Relaxed structures: P21/c SrBiO3(011) on 4H SiC(0001)B

1 cell of SrBiO3(011) on 8 of SiC(0001)B, with [100] along [11-20]; the film is strained by +3.6% and +1.8% in the plane and −2.2% along its normal. The learned potential PET-MAD placed the film on the substrate, for up to three pairs of terminations. DFT then relaxed up to 6 Å on each side of the interface, with the rest of the substrate held and the rest of the film rigid, and the same atoms of each slab alone.

The interface (20 Bi, 80 C, 60 O, 80 Si and 20 Sr atoms), relaxed in r2SCAN+rVV10:
260
Lattice="6.1479 0 0 0 10.6485 0 0 0 64" pbc="T T F"
Si 4.613 2.718 7.334
Si 3.12 5.3 7.334
Si 6.101 5.298 7.337
Si 1.539 8.043 7.334
Si 0.047 10.624 7.334
Si 3.027 10.623 7.337
C 1.537 0.869 7.586
C 4.61 0.888 7.557
C 3.093 3.561 7.587
C 6.135 3.558 7.585
C 1.536 6.212 7.557
C 4.611 6.193 7.586
C 0.019 8.886 7.587
C 3.061 8.883 7.585
Si 1.537 0.919 9.449
Si 0.029 3.534 9.448
Si 3.049 3.534 9.449
Si 4.611 6.243 9.449
Si 3.103 8.858 9.448
Si 6.122 8.859 9.449
Si 4.612 0.889 9.56
Si 1.538 6.213 9.56
C 1.538 2.662 10.115
C 4.612 2.668 10.096
C 3.079 5.322 10.096
C 6.144 5.322 10.095
C 1.538 7.992 10.096
C 4.612 7.987 10.115
C 0.005 10.646 10.096
C 3.07 10.646 10.095
Si 0 0 11.996
Si 3.074 0 11.996
Si 1.537 2.662 11.996
Si 4.611 2.662 11.996
Si 0 5.324 11.996
Si 3.074 5.324 11.996
Si 1.537 7.986 11.996
Si 4.611 7.986 11.996
C 0 1.775 12.619
C 3.074 1.775 12.619
C 1.537 4.437 12.619
C 4.611 4.437 12.619
C 0 7.099 12.619
C 3.074 7.099 12.619
C 1.537 9.761 12.619
C 4.611 9.761 12.619
Si 0 1.775 14.511
Si 3.074 1.775 14.511
Si 1.537 4.437 14.511
Si 4.611 4.437 14.511
Si 0 7.099 14.511
Si 3.074 7.099 14.511
Si 1.537 9.761 14.511
Si 4.611 9.761 14.511
C 0 0 15.142
C 3.074 0 15.142
C 1.537 2.662 15.142
C 4.611 2.662 15.142
C 0 5.324 15.142
C 3.074 5.324 15.142
C 1.537 7.986 15.142
C 4.611 7.986 15.142
Si 0 0 17.027
Si 3.074 0 17.027
Si 1.537 2.662 17.027
Si 4.611 2.662 17.027
Si 0 5.324 17.027
Si 3.074 5.324 17.027
Si 1.537 7.986 17.027
Si 4.611 7.986 17.027
C 1.537 0.887 17.651
C 4.611 0.887 17.651
C 0 3.549 17.651
C 3.074 3.549 17.651
C 1.537 6.212 17.651
C 4.611 6.212 17.651
C 0 8.874 17.651
C 3.074 8.874 17.651
Si 1.537 0.887 19.543
Si 4.611 0.887 19.543
Si 0 3.549 19.543
Si 3.074 3.549 19.543
Si 1.537 6.212 19.543
Si 4.611 6.212 19.543
Si 0 8.874 19.543
Si 3.074 8.874 19.543
C 0 0 20.173
C 3.074 0 20.173
C 1.537 2.662 20.173
C 4.611 2.662 20.173
C 0 5.324 20.173
C 3.074 5.324 20.173
C 1.537 7.986 20.173
C 4.611 7.986 20.173
Si 0 0 22.059
Si 3.074 0 22.059
Si 1.537 2.662 22.059
Si 4.611 2.662 22.059
Si 0 5.324 22.059
Si 3.074 5.324 22.059
Si 1.537 7.986 22.059
Si 4.611 7.986 22.059
C 0 1.775 22.682
C 3.074 1.775 22.682
C 1.537 4.437 22.682
C 4.611 4.437 22.682
C 0 7.099 22.682
C 3.074 7.099 22.682
C 1.537 9.761 22.682
C 4.611 9.761 22.682
Si 0 1.775 24.574
Si 3.074 1.775 24.574
Si 1.537 4.437 24.574
Si 4.611 4.437 24.574
Si 0 7.099 24.574
Si 3.074 7.099 24.574
Si 1.537 9.761 24.574
Si 4.611 9.761 24.574
C 0 0 25.205
C 3.074 0 25.205
C 1.537 2.662 25.205
C 4.611 2.662 25.205
C 0 5.324 25.205
C 3.074 5.324 25.205
C 1.537 7.986 25.205
C 4.611 7.986 25.205
Si 1.544 2.668 27.09
Si 4.608 2.662 27.107
Si 0.006 5.312 27.13
Si 3.074 5.308 27.136
Si 1.541 7.99 27.091
Si 4.596 7.992 27.134
Si 3.07 10.64 27.085
Si 6.131 10.647 27.084
C 1.527 0.882 27.608
C 4.596 0.885 27.706
C 0.006 3.531 27.717
C 3.077 3.534 27.726
C 1.539 6.221 27.683
C 4.62 6.209 27.716
C 0.001 8.873 27.674
C 3.057 8.886 27.718
Si 1.523 0.895 29.463
Si 1.544 6.221 29.605
Si 6.122 8.834 29.609
Si 4.543 0.898 29.655
Si 0.018 3.496 29.67
Si 3.074 3.533 29.673
Si 3.041 8.898 29.663
Si 4.56 6.213 29.856
C 6.118 10.646 29.925
C 6.143 5.307 30.03
C 4.58 8.015 30.125
C 2.987 0.041 30.203
C 1.557 2.58 30.204
C 3.02 5.299 30.164
C 1.512 7.99 30.246
C 4.624 2.649 30.282
Si 1.425 8.033 32.125
Bi 2.126 1.137 32.214
Si 4.708 2.559 32.168
O 4.495 0.969 32.642
Sr 1.608 4.885 32.599
O 0.235 7.078 32.702
O 1.119 9.549 32.687
O 3.347 3.217 32.811
O 6.056 3.177 32.809
O 2.813 7.47 32.816
Sr 4.743 9.072 32.928
Bi 2.047 7.728 35.072
Bi 5.036 2.548 35.171
O 3.655 9.055 35.347
O 2.851 5.995 35.972
Sr 2.089 0.426 36.19
O 6.082 3.985 36.306
O 5.859 0.997 36.44
O 3.286 2.647 36.436
Sr 5.144 6.205 36.695
O 0.885 8.721 36.811
Bi 2.025 4.259 37.391
Bi 5.185 9.72 37.487
O 3.16 0.215 38.265
Sr 5.004 2.442 38.507
O 4.431 7.686 38.582
O 0.666 5.835 38.744
O 3.915 4.775 38.807
Sr 1.941 8.073 38.949
O 1.364 2.65 38.98
O 0.244 10.473 39.25
Bi 1.99 0.854 39.944
Bi 5.066 6.179 39.943
O 3.736 1.889 40.636
Sr 2.04 4.28 40.94
O 2.621 9.715 40.914
O 3.312 6.524 41.133
O 0.073 7.589 41.068
O 5.701 4.683 41.312
Sr 5.124 9.916 41.38
O 0.82 1.493 41.623
Bi 5.063 2.676 42.373
Bi 1.992 8.002 42.371
O 3.16 3.863 43.12
O 4.431 0.685 43.438
Sr 5.004 6.09 43.363
O 0.666 9.483 43.6
O 3.915 8.423 43.662
Sr 1.941 1.072 43.804
O 1.364 6.298 43.836
O 0.244 3.472 44.106
Bi 1.99 4.503 44.799
Bi 5.066 9.827 44.798
O 3.736 5.537 45.491
O 2.621 2.715 45.77
Sr 2.04 7.928 45.795
O 0.073 0.589 45.923
O 3.312 10.172 45.989
Sr 5.124 2.915 46.235
O 5.701 8.331 46.167
O 0.82 5.141 46.478
Bi 1.992 1.002 47.227
Bi 5.063 6.324 47.228
O 3.16 7.511 47.976
Sr 5.004 9.738 48.218
O 4.431 4.333 48.294
O 3.915 1.422 48.518
O 0.666 2.483 48.455
Sr 1.941 4.72 48.66
O 1.364 9.946 48.692
O 0.244 7.12 48.961
Bi 5.066 2.827 49.654
Bi 1.99 8.151 49.655
O 3.736 9.185 50.347
O 2.621 6.363 50.625
Sr 2.04 0.928 50.651
O 3.312 3.171 50.844
O 0.073 4.237 50.779
O 5.701 1.33 51.023
Sr 5.124 6.563 51.091
O 0.82 8.789 51.334
Bi 1.981 4.665 52.004
Bi 5.115 9.948 52.044
O 3.32 0.786 52.938
Sr 4.945 2.812 53.09
O 3.92 5.123 53.205
O 0.617 6.021 53.285
O 4.481 8.141 53.268
O 1.288 2.9 53.537
O 0.448 10.475 53.704
Sr 1.924 8.288 53.854
Bi 1.92 1.159 54.48
Bi 5.005 6.42 54.516
Sr 1.88 4.865 55.287
O 3.26 2.712 55.456
O 3.278 6.798 55.503
O 5.619 4.531 55.621
O 0.139 7.605 55.561
Sr 5.079 9.748 55.567
O 2.676 10.279 55.557
O 6.11 1.48 55.845
Bi 4.92 2.914 56.712

The strained slab of P21/c SrBiO3(011) alone (20 Bi, 60 O and 20 Sr atoms), relaxed in r2SCAN+rVV10:
100
Lattice="6.1479 0 0 0 10.6485 0 0 0 38.4" pbc="T T F"
Bi 1.943 0.799 7.308
O 3.009 7.352 7.937
O 4.116 3.769 8.081
Sr 4.878 8.958 8.267
O 0.884 2.223 8.384
O 1.14 9.889 8.437
O 3.678 0.764 8.477
Sr 1.839 4.685 8.478
O 0.116 6.985 8.873
Bi 4.911 2.516 9.416
Bi 1.85 7.896 9.5
O 3.587 8.89 10.313
O 6.141 3.96 10.46
O 2.453 6.054 10.491
Sr 1.878 0.661 10.583
O 5.54 1.037 10.754
O 3.284 2.851 10.784
Sr 4.95 6.161 10.84
O 0.782 8.717 11.129
Bi 1.888 4.333 11.878
Bi 4.924 9.66 11.938
O 3.064 0.202 12.646
Sr 4.908 2.43 12.889
O 4.335 7.673 12.964
O 0.57 5.823 13.126
O 3.819 4.762 13.188
Sr 1.845 8.06 13.331
O 1.268 2.638 13.362
O 0.148 10.46 13.632
Bi 1.894 0.842 14.325
Bi 4.97 6.167 14.324
O 3.64 1.876 15.017
Sr 1.944 4.268 15.322
O 2.525 9.703 15.296
O 6.125 7.577 15.449
O 3.216 6.511 15.515
O 5.604 4.67 15.693
Sr 5.028 9.903 15.761
O 0.724 1.481 16.004
Bi 4.967 2.664 16.755
Bi 1.896 7.99 16.753
O 3.064 3.85 17.502
Sr 4.908 6.078 17.744
O 4.335 0.673 17.82
O 3.819 8.41 18.044
O 0.57 9.471 17.981
Sr 1.845 1.06 18.186
O 1.268 6.286 18.218
O 0.148 3.46 18.487
Bi 1.894 4.49 19.181
Bi 4.97 9.815 19.18
O 3.64 5.524 19.873
O 2.525 2.702 20.151
Sr 1.944 7.916 20.177
O 6.125 0.576 20.305
O 3.216 10.159 20.37
O 5.604 8.318 20.549
Sr 5.028 2.903 20.617
O 0.724 5.129 20.86
Bi 1.896 0.99 21.609
Bi 4.967 6.312 21.61
O 3.064 7.498 22.357
Sr 4.908 9.726 22.6
O 4.335 4.321 22.675
O 0.57 2.47 22.837
O 3.819 1.41 22.899
Sr 1.845 4.708 23.042
O 1.268 9.934 23.073
O 0.148 7.108 23.343
Bi 4.97 2.814 24.036
Bi 1.894 8.138 24.036
O 3.64 9.172 24.729
Sr 1.944 0.915 25.033
O 2.525 6.35 25.007
O 3.216 3.159 25.226
O 6.125 4.224 25.16
O 5.604 1.318 25.404
Sr 5.028 6.551 25.472
O 0.724 8.777 25.715
Bi 1.885 4.653 26.386
Bi 5.019 9.935 26.425
O 3.223 0.774 27.32
Sr 4.849 2.799 27.472
O 3.824 5.111 27.586
O 4.385 8.129 27.65
O 0.521 6.008 27.666
O 1.192 2.887 27.918
O 0.352 10.462 28.086
Sr 1.828 8.276 28.236
Bi 1.824 1.147 28.862
Bi 4.909 6.408 28.897
Sr 1.784 4.852 29.669
O 3.164 2.7 29.838
O 3.182 6.786 29.884
O 0.043 7.593 29.943
Sr 4.983 9.735 29.949
O 2.579 10.266 29.939
O 5.522 4.518 30.003
O 6.014 1.468 30.227
Bi 4.824 2.902 31.094

The interface (20 Bi, 80 C, 60 O, 80 Si and 20 Sr atoms), relaxed in r2SCAN+rVV10:
260
Lattice="6.1479 0 0 0 10.6485 0 0 0 64" pbc="T T F"
Si 1.573 0.908 7.355
Si 4.57 0.908 7.357
Si 3.072 3.503 7.354
Si 1.496 6.232 7.357
Si 4.647 6.232 7.355
Si 6.146 8.827 7.354
C 3.072 0.026 7.639
C 1.562 2.645 7.645
C 4.585 2.647 7.64
C 3.072 5.322 7.604
C 6.146 5.35 7.639
C 1.511 7.971 7.64
C 4.636 7.969 7.645
C 6.146 10.647 7.604
Si 1.53 2.666 9.526
Si 4.617 2.666 9.524
Si 6.146 5.317 9.524
Si 1.543 7.99 9.524
Si 4.604 7.99 9.526
Si 3.072 10.641 9.524
Si 6.146 0 9.617
Si 3.072 5.325 9.617
C 3.073 1.774 10.176
C 6.147 1.779 10.158
C 1.532 4.435 10.157
C 4.613 4.434 10.157
C 3.073 7.103 10.158
C 6.147 7.099 10.176
C 1.539 9.759 10.157
C 4.606 9.759 10.157
Si 0 1.775 12.062
Si 3.074 1.775 12.062
Si 1.537 4.437 12.062
Si 4.611 4.437 12.062
Si 0 7.099 12.062
Si 3.074 7.099 12.062
Si 1.537 9.761 12.062
Si 4.611 9.761 12.062
C 0 0 12.693
C 3.074 0 12.693
C 1.537 2.662 12.693
C 4.611 2.662 12.693
C 0 5.324 12.693
C 3.074 5.324 12.693
C 1.537 7.986 12.693
C 4.611 7.986 12.693
Si 0 0 14.579
Si 3.074 0 14.579
Si 1.537 2.662 14.579
Si 4.611 2.662 14.579
Si 0 5.324 14.579
Si 3.074 5.324 14.579
Si 1.537 7.986 14.579
Si 4.611 7.986 14.579
C 1.537 0.887 15.202
C 4.611 0.887 15.202
C 0 3.549 15.202
C 3.074 3.549 15.202
C 1.537 6.212 15.202
C 4.611 6.212 15.202
C 0 8.874 15.202
C 3.074 8.874 15.202
Si 1.537 0.887 17.094
Si 4.611 0.887 17.094
Si 0 3.549 17.094
Si 3.074 3.549 17.094
Si 1.537 6.212 17.094
Si 4.611 6.212 17.094
Si 0 8.874 17.094
Si 3.074 8.874 17.094
C 0 0 17.724
C 3.074 0 17.724
C 1.537 2.662 17.724
C 4.611 2.662 17.724
C 0 5.324 17.724
C 3.074 5.324 17.724
C 1.537 7.986 17.724
C 4.611 7.986 17.724
Si 0 0 19.61
Si 3.074 0 19.61
Si 1.537 2.662 19.61
Si 4.611 2.662 19.61
Si 0 5.324 19.61
Si 3.074 5.324 19.61
Si 1.537 7.986 19.61
Si 4.611 7.986 19.61
C 0 1.775 20.233
C 3.074 1.775 20.233
C 1.537 4.437 20.233
C 4.611 4.437 20.233
C 0 7.099 20.233
C 3.074 7.099 20.233
C 1.537 9.761 20.233
C 4.611 9.761 20.233
Si 0 1.775 22.125
Si 3.074 1.775 22.125
Si 1.537 4.437 22.125
Si 4.611 4.437 22.125
Si 0 7.099 22.125
Si 3.074 7.099 22.125
Si 1.537 9.761 22.125
Si 4.611 9.761 22.125
C 0 0 22.756
C 3.074 0 22.756
C 1.537 2.662 22.756
C 4.611 2.662 22.756
C 0 5.324 22.756
C 3.074 5.324 22.756
C 1.537 7.986 22.756
C 4.611 7.986 22.756
Si 0 0 24.641
Si 3.074 0 24.641
Si 1.537 2.662 24.641
Si 4.611 2.662 24.641
Si 0 5.324 24.641
Si 3.074 5.324 24.641
Si 1.537 7.986 24.641
Si 4.611 7.986 24.641
C 1.537 0.887 25.265
C 4.611 0.887 25.265
C 0 3.549 25.265
C 3.074 3.549 25.265
C 1.537 6.212 25.265
C 4.611 6.212 25.265
C 0 8.874 25.265
C 3.074 8.874 25.265
Si 3.075 3.546 27.147
Si 1.537 0.901 27.162
Si 4.605 0.898 27.16
Si 6.146 3.553 27.155
Si 1.54 6.198 27.18
Si 4.601 6.198 27.176
Si 3.07 8.875 27.184
Si 6.145 8.875 27.183
C 1.547 2.666 27.744
C 4.601 2.661 27.746
C 3.072 0.009 27.777
C 6.142 0.006 27.774
C 3.072 5.303 27.81
C 6.142 5.333 27.768
C 1.534 7.986 27.795
C 4.606 7.987 27.789
Si 1.538 2.675 29.628
Si 4.609 2.663 29.635
Si 3.056 0.046 29.733
Si 6.139 5.306 29.661
Si 0.009 0.078 29.757
Si 3.068 5.237 29.788
Si 1.531 7.953 29.768
Si 4.605 7.952 29.752
C 1.525 9.763 30.112
C 4.614 9.771 30.072
C 0.009 1.847 30.217
C 3.071 7.041 30.152
C 3.068 1.815 30.3
C 1.471 4.405 30.286
C 4.66 4.385 30.292
C 6.137 7.071 30.327
Bi 0.022 3.463 32.091
Si 3.059 1.91 32.194
Si 6.044 7.154 32.194
O 4.863 8.166 32.675
O 1.888 0.977 32.84
O 4.523 1.387 32.762
O 2.849 3.405 32.859
O 1.309 7.684 32.854
O 5.726 5.723 32.96
Sr 3.159 5.894 32.968
Sr 6.14 10.277 33.303
Bi 3.378 1.705 35.021
Bi 0.481 7.27 35.05
O 2.193 6.12 35.368
O 1.257 9.157 35.742
O 4.647 0.126 35.81
Sr 0.43 3.824 36.092
O 1.635 1.602 36.377
O 4.225 3.24 36.357
Sr 3.499 8.693 36.548
O 5.412 6.182 36.713
Bi 0.382 0.02 37.277
Bi 3.542 5.205 37.395
O 1.488 4.072 38.169
Sr 3.332 1.845 38.411
O 2.76 7.25 38.487
O 5.142 9.101 38.649
O 2.243 10.161 38.711
O 5.84 1.637 38.885
Sr 0.269 6.863 38.853
O 4.72 4.463 39.155
Bi 0.318 3.433 39.848
Bi 3.394 8.756 39.847
O 2.065 2.398 40.54
Sr 0.368 0.007 40.844
O 0.949 5.221 40.818
O 4.549 7.346 40.972
O 1.641 8.412 41.037
O 4.029 10.253 41.216
Sr 3.452 5.02 41.284
O 5.296 2.794 41.527
Bi 3.391 1.611 42.277
Bi 0.32 6.933 42.276
O 1.488 0.424 43.025
O 2.76 3.602 43.342
Sr 3.332 8.845 43.267
O 5.142 5.452 43.504
O 2.243 6.513 43.566
Sr 0.269 3.215 43.709
O 5.84 8.638 43.74
O 4.72 0.815 44.01
Bi 3.394 5.108 44.703
Bi 0.318 10.433 44.704
O 2.065 9.399 45.396
O 0.949 1.573 45.674
Sr 0.368 7.007 45.7
O 4.549 3.698 45.827
O 1.641 4.764 45.893
Sr 3.452 1.372 46.14
O 4.029 6.605 46.071
O 5.296 9.794 46.383
Bi 0.32 3.285 47.131
Bi 3.391 8.612 47.133
O 1.488 7.425 47.88
Sr 3.332 5.197 48.123
O 2.76 10.602 48.198
O 5.142 1.804 48.36
O 2.243 2.865 48.422
O 5.84 4.99 48.596
Sr 0.269 10.215 48.564
O 4.72 7.815 48.866
Bi 3.394 1.46 49.558
Bi 0.318 6.785 49.559
O 2.065 5.751 50.251
O 0.949 8.573 50.529
Sr 0.368 3.359 50.555
O 4.549 0.05 50.683
O 1.641 1.116 50.748
O 4.029 2.957 50.927
Sr 3.452 8.372 50.995
O 5.296 6.146 51.238
Bi 3.444 4.988 51.948
Bi 0.309 10.271 51.908
O 1.647 3.501 52.843
Sr 3.273 1.475 52.995
O 2.248 9.812 53.109
O 2.81 6.795 53.173
O 5.093 8.915 53.189
O 5.764 1.387 53.441
O 4.924 4.461 53.609
Sr 0.252 6.647 53.758
Bi 0.248 3.128 54.385
Bi 3.333 8.515 54.42
Sr 0.208 10.071 55.191
O 1.588 1.575 55.361
O 1.606 8.137 55.407
O 1.004 4.657 55.462
Sr 3.407 5.188 55.471
O 4.615 7.33 55.466
O 3.947 10.405 55.526
O 4.438 2.807 55.749
Bi 3.248 1.373 56.617
